Relaxed point defects in Ag6BaF12 (R-3m)

Each is one defect in a periodic cell, named by the atoms that it adds and removes. Nearby atoms may have rearranged, and its site needn't be the most stable one. Unless it was free, the lattice is the bulk crystal's, which may come from another functional.

One interstitial F atom (Ag24Ba4F49, charge -3), relaxed in r2SCAN:
77
Lattice="-5.5931 -9.6876 0 5.5931 -9.6876 0 0 -6.4584 10.2246" pbc="T T T"
Ba -0.006 -19.375 0.074
Ag 0.007 -15.336 0.098
Ag -2.096 -11.709 0.06
Ag 2.101 -11.714 0.06
F -2.859 -9.698 0.139
F -1.361 -16.95 0.215
F 1.356 -16.973 0.158
F -4.199 -12.082 0.182
F 4.204 -12.083 0.18
F 2.843 -9.699 0.193
F -1.362 -8.884 2.325
F 1.356 -8.86 2.398
F -2.753 -6.446 2.35
F 2.737 -6.447 2.413
F -1.388 -4.062 2.386
F 1.395 -4.063 2.375
Ag -2.095 -14.124 2.492
Ag 2.102 -14.122 2.504
Ag 0.006 -10.499 2.452
Ba -0.009 -6.456 2.479
F 0.006 -17.796 2.609
F -1.367 -12.107 2.641
F -4.214 -10.514 2.631
F 4.227 -10.516 2.637
F 0.002 -14.503 2.687
F 1.375 -12.106 2.655
Ag -3.462 -8.478 2.723
Ag 3.473 -8.48 2.727
Ag 0.006 -2.466 2.726
F -1.566 -7.426 4.553
F 0.024 -4.645 4.581
F 1.552 -7.388 4.659
Ag 0.004 -16.913 5.047
F -1.406 -15.308 5.109
F 1.415 -15.313 5.09
F -2.751 -12.951 5.111
F 2.76 -12.955 5.113
Ag -3.474 -10.904 5.066
Ag 3.474 -10.906 5.067
F -1.352 -10.517 5.093
F 1.35 -10.514 5.103
F -1.37 -18.553 5.229
F 1.378 -18.551 5.231
Ag -3.59 -15.002 5.247
Ba 0.009 -12.928 5.152
Ag -0.005 -8.801 5.197
F 0 -20.968 5.261
Ag 3.619 -15.024 5.305
F -0.083 -6.471 6.389
Ag -3.605 -17.287 7.525
Ag 3.606 -17.268 7.501
F 1.369 -13.738 7.548
F -0.005 -11.324 7.52
Ag -0.014 -23.487 7.576
Ba 0.002 -19.36 7.63
F -1.381 -13.736 7.552
F -1.355 -21.764 7.685
F 1.345 -21.775 7.679
F -2.756 -19.336 7.665
F 2.755 -19.333 7.676
F -1.416 -16.98 7.673
F 1.406 -16.975 7.684
Ag -0.007 -15.375 7.731
Ag -2.126 -11.696 7.714
Ag 2.115 -11.697 7.715
F -4.054 -15.213 8.123
F 4.022 -15.178 8.21
F 0.01 -8.272 8.212
F -1.366 -20.185 10.138
F 1.376 -20.188 10.127
F 0.003 -17.789 10.09
Ag -2.121 -14.125 10.052
Ag 2.132 -14.124 10.054
F -1.367 -12.089 10.146
F 1.378 -12.088 10.146
Ag 0.005 -10.449 10.056
F 0.007 -14.496 10.168

Ba in place of one Ag atom (Ag23Ba5F48, charge +1), loosely relaxed in r2SCAN:
76
Lattice="-5.5931 -9.6876 0 5.5931 -9.6876 0 0 -6.4584 10.2246" pbc="T T T"
Ag -2.145 -11.706 0.038
Ag -0.058 -15.326 0.078
Ag 2.04 -11.673 0.069
F -1.398 -5.625 0.071
F 1.336 -5.611 0.139
F -0.042 -8.028 0.169
F -4.517 -10.343 2.163
F -0.208 -17.656 2.437
Ag 2.044 -14.068 2.436
F 3.992 -10.432 2.447
Ag -3.695 -8.298 2.362
Ag -0.237 -2.352 2.431
Ag -2.13 -14.118 2.475
Ag -0.052 -10.479 2.469
F 2.82 -16.058 2.555
F -0.01 -14.468 2.637
F 4.153 -13.771 2.555
F 1.331 -12.089 2.602
F 1.267 -8.809 2.591
Ag 3.359 -8.439 2.6
Ba -0.07 -6.429 2.558
F 2.648 -6.428 2.583
F -4.209 -13.451 2.67
F -1.466 -12.065 2.696
F -1.63 -9.019 2.726
Ba -3.329 -10.932 4.453
Ag -0.013 -16.951 5.041
F -1.289 -15.361 4.993
F 1.503 -10.523 5.032
F -1.306 -7.307 5.034
F 1.411 -7.278 5.013
F 0.057 -4.897 5.008
F -1.367 -18.56 5.087
F 2.869 -12.948 5.137
Ag 3.524 -10.888 5.062
F 1.469 -15.429 5.157
Ag -3.427 -15.02 5.201
Ag 3.557 -14.977 5.2
Ba 0.156 -13.01 5.218
Ag 0.122 -8.899 5.214
F -0.086 -21.029 5.329
F 1.387 -18.393 5.338
F -2.53 -13.101 5.341
F -1.044 -10.635 5.331
Ag 0.06 -23.417 7.51
Ag 3.531 -17.407 7.494
F -2.782 -9.777 7.524
F -2.676 -19.411 7.635
Ag -3.439 -17.377 7.578
F -1.306 -17.024 7.616
F -4.172 -15.353 7.648
F 4.268 -15.357 7.644
F -4.134 -12.124 7.596
Ba 0.081 -19.425 7.666
F -1.256 -13.804 7.701
F 1.469 -13.795 7.675
Ag -2.006 -11.786 7.748
F 0.103 -11.41 7.699
F 0.049 -8.073 7.667
F -1.298 -21.798 7.764
F 1.428 -17.052 7.83
Ag 0.088 -15.413 7.859
Ag 2.187 -11.761 7.852
Ba 5.51 -16.113 10.017
Ag -2.13 -14.1 10.096
Ag -0.036 -10.473 10.103
F 1.327 -8.837 10.14
F 1.31 -23.428 10.196
F -1.427 -20.172 10.215
F 1.32 -20.166 10.154
F 4.17 -18.52 10.175
F -0.064 -17.763 10.206
F -2.893 -16.133 10.153
F 2.798 -16.101 10.22
Ag 2.041 -14.083 10.192
F 4.159 -13.724 10.195

Ba in place of one F atom (Ag24Ba5F47, charge +2, atomic moments summing to 1 μB), loosely relaxed in r2SCAN:
76
Lattice="-5.5931 -9.6876 0 5.5931 -9.6876 0 0 -6.4584 10.2246" pbc="T T T"
Ag 0.127 -15.38 0.017
Ag -2.022 -7.767 0.037
Ag 2.202 -11.759 0.052
F 0.099 -8.149 0.114
F 1.502 -5.659 0.103
F -4.24 -11.961 0.338
F -2.945 -9.749 0.344
F -1.285 -4.207 2.084
F -2.583 -6.452 2.155
Ag -2.005 -14.301 2.376
Ag 2.153 -14.162 2.381
Ag 0.136 -10.515 2.366
Ba 0.167 -6.555 2.446
F 0.346 -18.248 2.456
F -2.61 -16.377 2.516
F -4.086 -13.693 2.534
F -1.265 -12.204 2.473
F -1.396 -8.991 2.516
F 1.602 -8.966 2.53
F 0.083 -14.634 2.558
F 1.478 -12.152 2.587
F 4.443 -10.725 2.559
Ag 3.753 -8.705 2.567
Ba -3.534 -10.967 2.756
Ag 2.166 -17.497 3.539
Ag 4.907 -12.587 3.559
F -1.495 -10.462 4.833
F -0.158 -4.69 4.828
F -2.866 -12.803 4.883
F -1.6 -7.26 4.9
F 1.194 -7.189 4.99
F 0.045 -20.962 5.073
Ag -0.217 -16.862 5.105
F 1.238 -15.321 5.081
F -1.492 -15.19 5.088
Ag -3.612 -14.838 5.084
Ba -0.102 -12.843 5.129
F 2.709 -12.826 5.098
Ag 3.331 -10.748 5.146
F 1.205 -10.435 5.148
Ag -0.157 -8.839 5.089
F 1.254 -18.511 5.295
F -1.581 -18.427 5.32
Ag 3.324 -14.88 5.257
Ag -3.447 -10.87 5.84
Ag -3.534 -17.296 7.381
Ag -0.052 -23.343 7.503
Ag 3.45 -17.289 7.549
F 4.18 -12.013 7.526
F -4.277 -15.271 7.561
F 4.179 -15.275 7.59
F -1.375 -13.724 7.64
F 1.373 -13.705 7.586
F 0.002 -11.316 7.621
F -0.046 -7.987 7.588
F 1.298 -21.714 7.732
F 2.701 -19.301 7.746
F 1.331 -16.912 7.657
F -2.826 -19.316 7.818
Ba -0.08 -19.283 7.752
F -1.438 -16.879 7.796
Ag -0.008 -15.287 7.783
Ag 2.071 -11.692 7.766
Ag -2.084 -11.713 8.085
Ba -0.002 -6.419 9.923
F -1.297 -8.876 10.041
F -1.304 -23.411 10.146
F -1.262 -20.265 10.09
F 1.489 -20.231 10.139
Ag -2.039 -18.22 10.095
F 0.111 -17.839 10.106
Ag 2.179 -14.146 10.116
F -4.151 -13.79 10.055
F 2.919 -16.17 10.199
F -1.166 -12.231 10.208
Ag 0.116 -10.493 10.214

Ag in place of one F atom (Ag25Ba4F47, charge +2), relaxed in r2SCAN:
76
Lattice="-5.5931 -9.6876 0 5.5931 -9.6876 0 0 -6.4584 10.2246" pbc="T T T"
Ag 0.025 -15.344 0.034
Ag 2.091 -11.71 0.015
F 2.779 -9.649 0.016
F -1.38 -5.665 0.007
F -0.032 -8.048 0.144
F 1.34 -5.608 0.148
F -2.959 -9.674 0.253
F -4.319 -11.967 0.365
Ag -3.211 -10.967 2.342
F -0.025 -17.881 2.434
Ag -2.038 -14.227 2.425
Ag 2.131 -14.099 2.442
Ag 0.108 -10.495 2.414
F -1.399 -4.116 2.374
F 1.464 -12.138 2.547
F 4.24 -10.506 2.547
F -2.734 -6.363 2.453
F -2.719 -16.26 2.576
F 0.099 -14.546 2.594
F -1.283 -12.158 2.648
F -1.405 -8.921 2.566
F 1.461 -8.849 2.592
Ag 3.52 -8.548 2.616
Ba 0.01 -6.467 2.562
F -4.138 -13.691 2.653
Ag -0.036 -2.457 2.816
Ag -3.518 -8.361 2.944
F 2.733 -12.913 5.047
F -1.432 -7.285 4.999
F 1.312 -7.248 5.048
F -0.045 -4.847 4.97
F -0.051 -20.956 5.077
Ag -0.087 -16.922 5.083
F 1.348 -15.36 5.095
F -1.408 -15.29 5.114
F -2.736 -12.911 5.104
Ag 3.44 -10.872 5.066
F -1.38 -10.527 5.083
F 1.339 -10.507 5.133
F -1.441 -18.539 5.199
F 1.28 -18.531 5.181
Ag -3.539 -14.922 5.176
Ag 3.459 -14.944 5.174
Ba -0.003 -12.921 5.163
Ag -3.524 -10.877 5.152
Ag -0.037 -8.875 5.182
Ag -0.032 -23.371 7.495
Ag -3.53 -17.312 7.518
Ag 3.465 -17.338 7.524
F 1.356 -21.75 7.563
F 2.729 -19.379 7.581
F 1.345 -16.973 7.636
F 1.362 -13.722 7.629
F 4.194 -12.053 7.564
Ba -0.016 -19.365 7.674
F -1.406 -16.959 7.742
F -4.258 -15.293 7.68
F 4.192 -15.306 7.669
F -1.377 -13.729 7.678
F -0.009 -11.321 7.666
F -0.03 -8.018 7.715
F -2.796 -19.347 7.781
Ag -0.011 -15.331 7.801
Ag -2.104 -11.718 7.787
Ag 2.077 -11.707 7.791
F -1.352 -20.24 10.116
F 1.389 -20.198 10.118
Ag -2.113 -18.205 10.07
F 0.017 -17.811 10.096
Ba 5.496 -16.074 10.061
Ag 2.051 -14.079 10.145
F 1.348 -23.431 10.183
F 4.187 -18.509 10.18
Ag -2.124 -14.121 10.215
F 4.164 -13.665 10.195
Ag -0.036 -10.46 10.203

Ag in place of one F atom (Ag25Ba4F47, charge +1, atomic moments summing to 1 μB), loosely relaxed in r2SCAN:
76
Lattice="-5.5931 -9.6876 0 5.5931 -9.6876 0 0 -6.4584 10.2246" pbc="T T T"
Ag 0.022 -15.344 0.046
Ag 2.091 -11.719 0.038
F 2.778 -9.66 0.009
F -0.042 -8.033 0.13
F 1.339 -5.601 0.122
F -2.959 -9.683 0.247
F -4.302 -11.987 0.297
Ag -3.2 -11.01 2.338
F 0.008 -17.85 2.421
Ag -2.024 -14.241 2.415
Ag 2.156 -14.119 2.43
Ag 0.111 -10.487 2.396
F -1.371 -4.129 2.405
F 4.27 -10.509 2.51
F -2.721 -6.395 2.45
F 0.113 -14.562 2.591
F -4.139 -13.739 2.646
F -1.263 -12.185 2.634
F 1.484 -12.14 2.564
F -1.394 -8.908 2.589
F 1.435 -8.815 2.586
Ag 3.523 -8.527 2.644
Ba 0.011 -6.461 2.552
F 2.791 -6.55 2.568
Ag -3.493 -8.407 2.934
Ag 0.007 -2.461 2.899
Ag 3.435 -10.858 5.05
F -1.433 -7.282 5.011
F -0.044 -4.842 4.993
Ag -0.086 -16.916 5.062
F 1.347 -15.351 5.102
F -1.407 -15.284 5.098
F -2.74 -12.907 5.114
Ba -0.003 -12.917 5.116
F 2.737 -12.906 5.076
Ag -3.539 -10.867 5.145
F -1.386 -10.533 5.08
F 1.332 -10.508 5.122
F 1.306 -7.245 5.062
F -0.07 -20.917 5.192
F -1.452 -18.522 5.191
F 1.271 -18.517 5.204
Ag -3.539 -14.919 5.174
Ag 3.461 -14.942 5.171
Ag -0.045 -8.876 5.173
Ag -0.037 -23.375 7.527
Ag -3.538 -17.309 7.534
Ag 3.463 -17.335 7.544
F 1.35 -21.753 7.587
F 2.713 -19.377 7.579
F 1.337 -16.972 7.641
F 1.355 -13.722 7.615
F 4.189 -12.057 7.599
F -0.015 -11.324 7.623
Ba -0.02 -19.367 7.673
F -1.408 -16.958 7.727
F -4.262 -15.293 7.695
F 4.187 -15.305 7.694
F -1.383 -13.731 7.651
F -0.034 -8.014 7.725
F -2.788 -19.345 7.757
Ag -0.016 -15.328 7.79
Ag -2.106 -11.717 7.767
Ag 2.069 -11.706 7.779
F -1.348 -20.231 10.098
F 1.387 -20.198 10.119
F 4.187 -18.516 10.142
Ag -2.103 -18.201 10.064
F 0.019 -17.807 10.088
Ba 5.492 -16.086 10.128
F 1.337 -23.441 10.154
Ag -2.133 -14.11 10.206
Ag 2.048 -14.082 10.151
F 4.166 -13.675 10.204
F -1.383 -12.1 10.214
Ag -0.034 -10.455 10.199

F in place of one Ba atom (Ag24Ba3F49, charge +1), relaxed in r2SCAN:
76
Lattice="-5.5931 -9.6876 0 5.5931 -9.6876 0 0 -6.4584 10.2246" pbc="T T T"
Ag -0.022 -15.317 0.001
F -2.642 -9.653 0.039
F 1.379 -5.644 0.029
Ag -2.078 -11.653 0.055
Ag 2.056 -11.648 0.096
F -0.036 -11.159 0.092
F 2.585 -9.626 0.063
F -0.022 -8.028 0.093
F -0.145 -3.309 1.323
F 2.702 -16.207 2.42
F -0.042 -14.579 2.351
Ag 2.032 -14.16 2.474
Ag -2.085 -14.129 2.495
Ag -0.014 -10.444 2.498
F -1.473 -8.801 2.527
F 1.415 -8.78 2.539
Ag -3.575 -8.509 2.492
Ag 3.541 -8.488 2.516
F 2.83 -6.468 2.453
Ba -0.023 -6.244 2.514
F -0.003 -17.744 2.568
F -1.37 -12.142 2.642
F 1.343 -12.146 2.638
F -4.166 -10.453 2.679
F 4.12 -10.46 2.717
F -4.059 -13.729 3.069
Ag -0.046 -2.406 3.121
F 3.995 -13.827 3.182
F 1.382 -7.111 4.936
Ag 0.014 -16.847 4.992
F -1.363 -15.234 5.029
F 1.375 -15.221 5.008
Ag -3.414 -10.747 5.044
F -1.277 -10.401 4.995
F 1.345 -10.376 5.012
Ag 0.027 -8.727 5.028
F -1.336 -7.131 4.964
F 1.372 -18.427 5.119
Ba 0.028 -12.813 5.141
Ag 3.46 -10.753 5.106
F 0.021 -20.907 5.165
F -1.335 -18.438 5.159
Ag -3.469 -14.819 5.316
F -2.668 -12.787 5.341
F 0.041 -4.702 5.318
Ag 3.508 -14.825 5.386
F 2.707 -12.763 5.421
F -2.859 -9.725 7.349
F -2.697 -19.395 7.45
F 0.052 -8.231 7.433
Ba 0.035 -19.38 7.634
Ag -3.504 -17.397 7.587
Ag 3.563 -17.393 7.56
F -1.332 -13.787 7.649
F 0.037 -11.319 7.641
F -1.395 -16.955 7.703
F 1.414 -16.974 7.708
F -4.139 -15.415 7.683
F 4.245 -15.41 7.709
F 1.394 -13.8 7.68
Ag -2.134 -11.761 7.726
Ag 0.041 -23.547 7.825
F -1.27 -21.82 7.833
F 1.342 -21.839 7.773
Ag 0.023 -15.384 7.771
Ag 2.195 -11.77 7.799
F 3.929 -18.622 9.62
Ag -0.036 -10.412 9.66
F -3.964 -18.665 9.763
F -1.397 -20.079 10.117
F 1.35 -20.089 10.117
Ag -2.099 -14.105 10.138
Ag 2.055 -14.087 10.183
F -4.127 -13.66 10.156
F 4.081 -13.649 10.218
F -1.446 -12.115 10.206

F in place of one Ba atom (Ag24Ba3F49, charge +3), relaxed in r2SCAN:
76
Lattice="-5.5931 -9.6876 0 5.5931 -9.6876 0 0 -6.4584 10.2246" pbc="T T T"
Ag -0.031 -15.373 0.011
Ag -2.084 -11.706 0.049
F -0.019 -8.112 0.031
F 1.383 -5.745 0.003
Ag 2.02 -11.686 0.071
F -0.043 -11.205 0.102
F -0.219 -3.534 1.427
F -0.084 -14.621 2.292
F 2.637 -16.219 2.411
F -1.514 -8.814 2.424
Ba 0 -6.245 2.445
F -2.721 -16.155 2.47
Ag 1.982 -14.176 2.471
Ag -2.08 -14.138 2.529
Ag -0.029 -10.449 2.467
F 1.452 -8.8 2.492
Ag -3.576 -8.493 2.479
Ag 3.573 -8.489 2.504
F 0.025 -17.72 2.579
F -1.384 -12.164 2.667
F 1.316 -12.162 2.654
F 4.168 -10.454 2.702
F -4.101 -10.416 2.66
F -4.02 -13.714 3.132
Ag -0.019 -2.405 3.12
F 3.912 -13.922 3.36
F -1.235 -7.121 4.847
F -1.278 -10.198 4.95
Ag 0.101 -16.78 4.992
F 1.457 -15.135 5.007
Ag -3.385 -10.694 5.044
Ag 0.066 -8.649 5.018
F 1.459 -7.134 4.987
F 0.043 -20.868 5.134
F -1.267 -18.363 5.123
F 1.436 -18.384 5.093
F -1.324 -15.193 5.065
Ag 3.478 -10.613 5.094
F 1.353 -10.207 5.062
Ba 0.052 -12.742 5.18
Ag -3.4 -14.789 5.359
Ag 3.626 -14.666 5.367
F -2.657 -12.709 5.367
F 2.706 -12.551 5.418
F 0.159 -4.688 5.371
F 4.01 -15.338 7.387
F -2.857 -9.74 7.398
F 2.883 -9.7 7.442
F 0.005 -8.142 7.479
Ba 0.023 -19.396 7.637
Ag -3.534 -17.387 7.628
Ag 3.54 -17.411 7.608
F -1.406 -16.971 7.695
F 1.418 -16.969 7.679
F -4.191 -15.413 7.677
Ag 0.004 -15.381 7.728
F -1.368 -13.796 7.652
F 1.35 -13.768 7.653
F 0.002 -11.267 7.658
Ag -2.172 -11.787 7.771
Ag 2.168 -11.742 7.827
Ag 0.008 -23.58 7.883
F -1.339 -21.934 7.878
F 1.295 -21.849 7.852
F 3.897 -18.678 9.716
Ag -0.058 -10.476 9.706
F 1.617 -9.043 9.808
F -1.406 -20.114 10.123
Ag -2.092 -14.19 10.116
Ag 2.045 -14.172 10.14
F 1.342 -20.107 10.151
F -2.663 -16.179 10.187
F 2.603 -16.157 10.199
F 4.067 -13.76 10.218
F -4.108 -13.734 10.169
F -1.447 -12.219 10.208

F in place of one Ba atom (Ag24Ba3F49, charge -1), loosely relaxed in r2SCAN:
76
Lattice="-5.5931 -9.6876 0 5.5931 -9.6876 0 0 -6.4584 10.2246" pbc="T T T"
F -1.374 -13.746 0.001
F 0.046 -11.337 0.014
F 1.464 -16.781 0.104
Ag 0.019 -15.316 0.14
F 1.409 -13.737 0.118
F -2.781 -9.671 0.06
F 0.023 -8.008 0.095
F 1.354 -5.516 0.114
Ag -2.15 -11.71 0.16
Ag 2.21 -11.518 0.479
F 4.129 -11.218 1.337
F 2.797 -6.443 2.281
Ag 0.029 -2.455 2.347
F -4.256 -10.579 2.447
F -1.442 -8.853 2.435
Ag -3.632 -8.518 2.38
F -1.327 -4.062 2.394
Ag -2.094 -14.088 2.484
Ag 2.131 -14.124 2.488
Ag -0.045 -10.449 2.468
F 1.376 -8.824 2.547
F -2.75 -6.477 2.527
Ba -0.013 -6.465 2.525
Ag 3.437 -8.406 2.633
F -0.141 -17.659 2.653
F 0.005 -14.496 2.685
F -1.42 -12.071 2.651
F 1.325 -12.088 2.72
F -4.193 -13.706 2.759
F 3.67 -10.18 3.534
F 1.563 -18.503 4.853
Ag -3.315 -10.835 4.866
F -1.214 -10.511 4.934
F 1.419 -15.349 4.974
F 2.82 -13.075 5.041
F -1.181 -7.351 4.952
F 1.577 -7.298 4.98
F 0.063 -4.937 4.957
F 0.286 -21.026 5.089
Ag 0.152 -16.985 5.104
Ag 3.573 -15.084 5.13
Ba 0.098 -12.933 5.131
Ag -3.417 -14.928 5.213
F -2.644 -12.886 5.182
Ag 0.202 -8.923 5.208
F -1.299 -15.433 5.264
Ag 3.768 -11.064 5.392
F 1.537 -10.581 5.384
F -1.045 -18.571 5.621
F -2.963 -9.783 7.174
F -1.374 -21.646 7.391
F 4.153 -15.337 7.484
F -0.131 -11.335 7.507
Ag -0.056 -23.446 7.628
F 1.449 -16.958 7.587
F -4.179 -15.298 7.619
F 1.343 -13.668 7.57
F 0.095 -8.074 7.573
F -1.401 -13.733 7.698
Ag -2.195 -11.732 7.686
F 1.302 -21.797 7.845
F -2.717 -19.266 7.838
Ag 3.605 -17.396 7.782
Ag -3.48 -17.263 7.763
Ag 0.04 -15.327 7.832
Ag 2.03 -11.603 7.83
Ba 0.104 -19.293 7.947
F -1.364 -16.911 7.918
F -1.7 -9.358 9.369
F -1.391 -23.21 9.928
F 2.618 -15.988 10.009
Ag -0.099 -10.498 9.965
Ag -2.117 -14.149 10.138
Ag 2.121 -13.974 10.068
F -1.418 -12.14 10.187
F 1.357 -9.009 10.215

F in place of one Ba atom (Ag24Ba3F49, charge -3), loosely relaxed in r2SCAN:
76
Lattice="-5.5931 -9.6876 0 5.5931 -9.6876 0 0 -6.4584 10.2246" pbc="T T T"
F -1.439 -16.81 0.01
F 1.426 -16.831 0.018
F 1.393 -13.776 0
F -1.382 -5.597 0.001
F -0.032 -19.291 0.091
Ag 0.003 -15.345 0.121
F -0.003 -8.024 0.077
Ag -2.112 -11.735 0.151
Ag 2.118 -11.738 0.151
Ag -3.578 -8.552 2.333
Ag 3.585 -8.552 2.321
Ag 0.001 -10.476 2.446
Ag -2.114 -14.139 2.478
Ag 2.116 -14.14 2.482
F -1.408 -8.879 2.51
F 1.412 -8.88 2.503
F -2.737 -6.504 2.467
Ba 0.002 -6.499 2.545
F 2.741 -6.502 2.471
F -1.344 -4.071 2.485
F 1.346 -4.067 2.475
Ag -0.002 -2.385 2.485
F 1.368 -12.102 2.648
F 0.004 -17.679 2.677
F 0 -14.498 2.675
F -1.369 -12.101 2.651
F -4.161 -10.568 2.653
F 4.157 -10.57 2.659
F 0.002 -4.883 4.921
Ag 0.001 -16.953 5.033
F -1.368 -7.278 4.965
F 1.366 -7.281 4.964
F -1.36 -15.295 5.104
F 1.363 -15.294 5.1
F -2.734 -12.92 5.108
Ba -0.001 -12.918 5.109
F 2.732 -12.915 5.11
Ag -3.504 -10.878 5.051
Ag 3.501 -10.872 5.052
F -1.363 -10.54 5.121
F 1.358 -10.539 5.118
Ag -3.502 -14.962 5.166
Ag 3.505 -14.957 5.165
Ag -0.003 -8.882 5.188
F -0.001 -20.953 5.293
F -1.366 -18.555 5.254
F 1.368 -18.558 5.253
F 0 -11.337 7.545
F -4.164 -15.279 7.571
F 4.161 -15.275 7.568
F -1.37 -13.734 7.571
F 1.367 -13.736 7.565
F -0.002 -8.136 7.565
Ag -0.001 -23.452 7.744
F -1.345 -21.764 7.733
F 1.344 -21.764 7.743
F -2.738 -19.337 7.737
Ba -0.001 -19.341 7.67
F 2.737 -19.334 7.75
F -1.405 -16.962 7.701
F 1.402 -16.962 7.695
Ag -2.115 -11.697 7.74
Ag 2.115 -11.7 7.738
Ag -0.002 -15.36 7.77
Ag -3.568 -17.293 7.856
Ag 3.566 -17.289 7.861
F 0.004 -17.809 10.133
Ag -2.117 -14.087 10.065
Ag 2.111 -14.091 10.062
Ag 0.002 -10.479 10.096
F -1.382 -20.23 10.216
F -2.598 -16.14 10.214
F 2.596 -16.143 10.198
F 1.389 -12.055 10.222
F -1.429 -9.002 10.205
F 1.432 -8.998 10.188

F in place of one Ba atom (Ag24Ba3F49, charge -2, atomic moments summing to 2.9 μB), relaxed in r2SCAN:
76
Lattice="-5.5931 -9.6876 0 5.5931 -9.6876 0 0 -6.4584 10.2246" pbc="T T T"
F -1.477 -16.807 0.006
F 1.47 -16.817 0.009
F -1.401 -5.649 0.036
F 1.401 -5.649 0.034
F -0.031 -19.269 0.139
Ag 0.001 -15.334 0.143
Ag -2.107 -11.691 0.145
Ag 2.107 -11.692 0.145
F -0.002 -8.094 0.071
Ag -2.118 -14.14 2.443
Ag 2.119 -14.143 2.443
Ag -3.576 -8.537 2.402
Ag 3.584 -8.536 2.39
Ag 0.002 -10.472 2.454
F -1.423 -8.89 2.496
F 1.431 -8.891 2.488
F -2.753 -6.514 2.494
Ba 0.002 -6.487 2.505
F 2.757 -6.51 2.495
F -1.337 -4.043 2.492
F 1.338 -4.04 2.487
Ag -0.001 -2.384 2.473
F -1.379 -12.097 2.633
F 1.379 -12.1 2.633
F 0.004 -17.629 2.665
F -0.001 -14.518 2.652
F -4.121 -10.602 2.655
F 4.118 -10.605 2.658
F 0.002 -4.884 4.946
Ag 0.001 -16.949 5.048
F -1.367 -7.285 4.972
F 1.367 -7.287 4.972
F -1.363 -15.313 5.113
F 1.366 -15.313 5.107
Ag 3.503 -14.95 5.148
F -2.731 -12.919 5.106
Ba 0.001 -12.92 5.102
F 2.731 -12.918 5.11
Ag -3.501 -10.885 5.067
Ag 3.5 -10.883 5.067
F -1.363 -10.525 5.113
F 1.362 -10.524 5.112
F 1.369 -18.551 5.25
Ag -3.501 -14.953 5.151
Ag -0.001 -8.888 5.175
F 0 -20.953 5.268
F -1.368 -18.549 5.251
F -4.133 -15.251 7.575
F 4.13 -15.249 7.571
F -1.381 -13.74 7.582
F 1.379 -13.741 7.579
F 0.001 -11.323 7.566
F -0.002 -8.181 7.576
F -1.338 -21.792 7.724
F 1.339 -21.792 7.727
Ba 0.001 -19.355 7.705
F -2.754 -19.332 7.712
F 2.754 -19.329 7.714
F -1.419 -16.952 7.72
F 1.417 -16.952 7.714
Ag 0 -23.455 7.75
Ag -3.565 -17.309 7.78
Ag 3.563 -17.306 7.783
Ag -0.001 -15.363 7.762
Ag -2.117 -11.698 7.769
Ag 2.117 -11.701 7.768
F 0.001 -17.728 10.14
Ag -2.109 -14.132 10.068
Ag 2.106 -14.133 10.065
Ag 0 -10.488 10.074
F -1.401 -20.172 10.177
F 1.404 -20.174 10.179
F -2.715 -16.141 10.223
F 2.716 -16.144 10.215
F -1.474 -9.008 10.204
F 1.471 -9.004 10.199

F in place of one Ag atom (Ag23Ba4F49, charge -2), loosely relaxed in r2SCAN:
76
Lattice="-5.5931 -9.6876 0 5.5931 -9.6876 0 0 -6.4584 10.2246" pbc="T T T"
Ba -5.515 -9.722 0.046
F 2.916 -9.716 0.021
F 0.012 -8.047 0.036
F 1.392 -17.014 0.149
Ag 0.01 -15.383 0.091
F 1.348 -13.777 0.151
Ag 2.138 -11.767 0.176
F -1.367 -5.651 0.161
F 4.332 -12.048 0.305
F -1.398 -8.818 2.33
Ag -2.13 -14.116 2.43
F -1.394 -12.137 2.39
F -4.253 -10.505 2.423
Ag -0.064 -10.489 2.357
F -0.03 -17.803 2.473
Ag 2.092 -14.132 2.506
F 1.318 -8.851 2.549
Ba -0.041 -6.458 2.547
F 1.343 -4.09 2.486
F 1.332 -12.085 2.643
F 4.209 -10.512 2.579
Ag 3.46 -8.506 2.592
F -2.761 -6.495 2.632
F 2.705 -6.458 2.565
F -0.044 -14.522 2.663
F -1.358 -4.066 2.662
Ag -3.508 -8.553 2.765
Ag 0.031 -2.416 2.783
F -1.081 -10.576 4.652
Ag -0.126 -16.853 4.984
Ba 0.012 -12.879 5.022
F -1.386 -7.315 4.985
F -0.037 -4.886 4.997
F -1.404 -18.542 5.102
F 1.305 -18.239 5.079
F 1.333 -15.309 5.084
F -1.395 -15.25 5.134
F -2.693 -12.997 5.137
F 2.747 -12.915 5.101
Ag 3.496 -10.89 5.058
F 1.488 -10.432 5.094
F 1.33 -7.244 5.124
F -0.133 -21.1 5.201
Ag 3.452 -14.97 5.154
Ag -3.536 -14.928 5.207
Ag 0.008 -8.9 5.161
F -3.193 -10.389 6.083
Ag -2.261 -11.802 7.149
F -0.105 -11.283 7.32
Ba 0.278 -19.47 7.367
Ag -0.118 -23.431 7.542
F -2.707 -19.365 7.614
Ag -3.482 -17.343 7.578
F -1.321 -17.027 7.587
F 1.422 -16.958 7.638
F 4.104 -15.384 7.574
F 1.321 -13.671 7.589
Ag 3.493 -17.419 7.668
F -1.443 -13.666 7.72
F 4.146 -12.075 7.669
Ag 2.014 -11.641 7.708
F -4.297 -15.339 7.753
Ag -0.02 -15.329 7.786
F -0.017 -8.059 7.811
F 1.314 -21.904 7.941
F 2.921 -19.313 8.368
F -1.362 -20.261 10.146
Ag -2.039 -18.228 10.123
F 0.05 -17.81 10.102
F -2.796 -16.176 10.089
Ag 2.114 -14.133 10.07
Ag -0.034 -10.502 10.122
F 1.421 -8.932 10.116
Ag -2.091 -14.112 10.151
F 4.27 -13.817 10.154
F 1.352 -12.105 10.202
